Relaxed crystal structures

PdGa2Br8 (C2/m), relaxed in r2SCAN+rVV10:
{"group": "C2/m", "cell": {"a": 12.586, "b": 7.72, "c": 7.034, "beta": 94.18}, "sites": [["Pd", "2a", 0, 0, 0], ["Ga", "4i", 0.2117, 0, 0.3353], ["Br", "4i", 0.1604, 0, 0.6418], ["Br", "4i", 0.3904, 0, 0.3085], ["Br", "8j", 0.1183, 0.2232, 0.1481]]}

Pt2GaBr7 (C2/m), relaxed in r2SCAN+rVV10:
{"group": "C2/m", "cell": {"a": 12.695, "b": 7.348, "c": 13.823, "beta": 108.53}, "sites": [["Pt", "4i", 0.1439, 0, 0.0739], ["Pt", "4i", 0.4308, 0, 0.227], ["Ga", "4i", 0.6937, 0, 0.4057], ["Br", "4g", 0, 0.2264, 0], ["Br", "8j", 0.2871, 0.2249, 0.1498], ["Br", "8j", 0.571, 0.2313, 0.3012], ["Br", "4i", 0.6787, 0, 0.5664], ["Br", "4i", 0.8684, 0, 0.3955]]}

Pd2GaBr7 (C2/m), relaxed in r2SCAN+rVV10:
{"group": "C2/m", "cell": {"a": 12.676, "b": 7.371, "c": 13.692, "beta": 108.72}, "sites": [["Pd", "4i", 0.143, 0, 0.0731], ["Pd", "4i", 0.4278, 0, 0.228], ["Ga", "4i", 0.6889, 0, 0.407], ["Br", "4g", 0, 0.2301, 0], ["Br", "8j", 0.2851, 0.2276, 0.1497], ["Br", "8j", 0.5683, 0.2331, 0.3036], ["Br", "4i", 0.6767, 0, 0.5705], ["Br", "4i", 0.8647, 0, 0.3987]]}

Pd2GaBr7 (P-1), relaxed in r2SCAN+rVV10:
{"group": "P-1", "cell": {"a": 6.661, "b": 6.937, "c": 13.143, "alpha": 87.65, "beta": 99.2, "gamma": 95.67}, "sites": [["Pd", "2i", 0.8005, 0.0456, 0.0682], ["Pd", "2i", 0.4052, 0.1372, 0.2084], ["Ga", "2i", 0.1446, 0.2335, 0.3968], ["Br", "2i", 0.0377, 0.2397, 0.9714], ["Br", "2i", 0.6412, 0.329, 0.1103], ["Br", "2i", 0.5665, 0.8547, 0.1671], ["Br", "2i", 0.2619, 0.4287, 0.2551], ["Br", "2i", 0.1621, 0.9411, 0.3026], ["Br", "2i", 0.8198, 0.288, 0.4102], ["Br", "2i", 0.3772, 0.2416, 0.5429]]}

PdBr2 (C2/m), relaxed in r2SCAN+rVV10:
{"group": "C2/m", "cell": {"a": 7.128, "b": 3.554, "c": 6.894, "beta": 113.1}, "sites": [["Pd", "2a", 0, 0, 0], ["Br", "4i", 0.426, 0, 0.7361]]}

Hg3Ga2Br8 (P-1), relaxed in r2SCAN+rVV10:
{"group": "P-1", "cell": {"a": 6.727, "b": 6.502, "c": 10.358, "alpha": 72.36, "beta": 111.38, "gamma": 104.16}, "sites": [["Hg", "1a", 0, 0, 0], ["Hg", "2i", 0.3519, 0.0808, 0.2058], ["Ga", "2i", 0.8867, 0.4258, 0.264], ["Br", "2i", 0.7241, 0.139, 0.422], ["Br", "2i", 0.7865, 0.746, 0.2584], ["Br", "2i", 0.2576, 0.4453, 0.3444], ["Br", "2i", 0.7306, 0.3396, 0.0418]]}

Hg3GaBr4 (P-1), relaxed in r2SCAN+rVV10:
{"group": "P-1", "cell": {"a": 6.849, "b": 7.33, "c": 10.464, "alpha": 93.28, "beta": 114.05, "gamma": 83.59}, "sites": [["Hg", "2i", 0.1678, 0.0285, 0.1189], ["Hg", "2i", 0.5084, 0.0868, 0.3556], ["Hg", "2i", 0.8898, 0.1412, 0.5794], ["Ga", "2i", 0.3891, 0.4419, 0.7538], ["Br", "2i", 0.2876, 0.2043, 0.8511], ["Br", "2i", 0.2258, 0.7188, 0.8004], ["Br", "2i", 0.7593, 0.4448, 0.8419], ["Br", "2i", 0.2625, 0.3804, 0.5131]]}

Hg5Ga2Br8 (P-1), relaxed in r2SCAN+rVV10:
{"group": "P-1", "cell": {"a": 6.893, "b": 7.405, "c": 10.636, "alpha": 108.29, "beta": 114.07, "gamma": 97.41}, "sites": [["Hg", "1a", 0, 0, 0], ["Hg", "2i", 0.3594, 0.0536, 0.248], ["Hg", "2i", 0.732, 0.1395, 0.5059], ["Ga", "2i", 0.3618, 0.4435, 0.7365], ["Br", "2i", 0.154, 0.1885, 0.7623], ["Br", "2i", 0.3248, 0.7429, 0.867], ["Br", "2i", 0.7341, 0.4505, 0.8304], ["Br", "2i", 0.2061, 0.3636, 0.4785]]}
